Relaxed crystal structures

BiAlS3 (Ama2), relaxed in r2SCAN+rVV10:
{"group": "Ama2", "cell": {"a": 3.871, "b": 21.32, "c": 6.219}, "sites": [["Bi", "4b", 0.25, 0.1634, 0], ["Al", "4b", 0.25, 0.3862, 0.0546], ["S", "4b", 0.25, 0.0711, 0.7024], ["S", "4b", 0.25, 0.29, 0.2064], ["S", "4b", 0.25, 0.4066, 0.7055]]}

InAlS3 (Cmc21), relaxed in r2SCAN+rVV10:
{"group": "Cmc2_1", "cell": {"a": 3.762, "b": 19.276, "c": 6.139}, "sites": [["In", "4a", 0, 0.1665, 0], ["Al", "4a", 0, 0.3857, 0.0603], ["S", "4a", 0, 0.065, 0.7016], ["S", "4a", 0, 0.2808, 0.2391], ["S", "4a", 0, 0.3949, 0.6995]]}

InGaS3 (R3m), relaxed in r2SCAN+rVV10:
{"group": "R3m", "cell": {"a": 3.748, "c": 27.029}, "sites": [["In", "3a", 0, 0, 0.7166], ["Ga", "3a", 0, 0, 0.5249], ["S", "3a", 0, 0, 0.0021], ["S", "3a", 0, 0, 0.443], ["S", "3a", 0, 0, 0.226]]}

ZnSnS3 (R3m), relaxed in r2SCAN+rVV10:
{"group": "R3m", "cell": {"a": 3.749, "c": 26.562}, "sites": [["Sn", "3a", 0, 0, 0.7183], ["Zn", "3a", 0, 0, 0.5376], ["S", "3a", 0, 0, -0.0012], ["S", "3a", 0, 0, 0.4404], ["S", "3a", 0, 0, 0.2254]]}

InGaS3 (P-3m1), relaxed in r2SCAN+rVV10:
{"group": "P-3m1", "cell": {"a": 3.751, "c": 18.326}, "sites": [["In", "2c", 0, 0, 0.1515], ["Ga", "2d", "2/3", "1/3", 0.3615], ["S", "2d", "1/3", "2/3", 0.0829], ["S", "2d", "2/3", "1/3", 0.242], ["S", "2d", "1/3", "2/3", 0.414]]}

TlGaS3 (Cmc21), relaxed in r2SCAN+rVV10:
{"group": "Cmc2_1", "cell": {"a": 3.805, "b": 19.487, "c": 6.275}, "sites": [["Tl", "4a", 0, 0.1647, 0], ["Ga", "4a", 0, 0.3873, 0.0514], ["S", "4a", 0, 0.0622, 0.6922], ["S", "4a", 0, 0.2827, 0.2274], ["S", "4a", 0, 0.4014, 0.6965]]}

InGaS3 (R3m), relaxed in r2SCAN+rVV10:
{"group": "R3m", "cell": {"a": 3.711, "c": 27.634}, "sites": [["Ga", "3a", 0, 0, 0.7027], ["In", "3a", 0, 0, 0.5099], ["S", "3a", 0, 0, -0.0044], ["S", "3a", 0, 0, 0.4229], ["S", "3a", 0, 0, 0.2206]]}

YGaS3 (R3m), relaxed in r2SCAN+rVV10:
{"group": "R3m", "cell": {"a": 3.849, "c": 27.077}, "sites": [["Y", "3a", 0, 0, 0.718], ["Ga", "3a", 0, 0, 0.5286], ["S", "3a", 0, 0, 0.0005], ["S", "3a", 0, 0, 0.4467], ["S", "3a", 0, 0, 0.2273]]}
